Relaxed crystal structures

Sr2Sb2O7 (Imma), relaxed in HSEsol:
{"group": "Imma", "cell": {"a": 7.408, "b": 10.301, "c": 7.646}, "sites": [["Sr", "4a", 0, 0, 0], ["Sr", "4c", 0.25, 0.25, 0.25], ["Sb", "4b", 0, 0, 0.5], ["Sb", "4d", 0.25, 0.25, 0.75], ["O", "4e", 0, 0.25, 0.8456], ["O", "8h", 0, 0.0916, 0.2819], ["O", "16j", 0.2028, 0.1187, 0.5699]]}
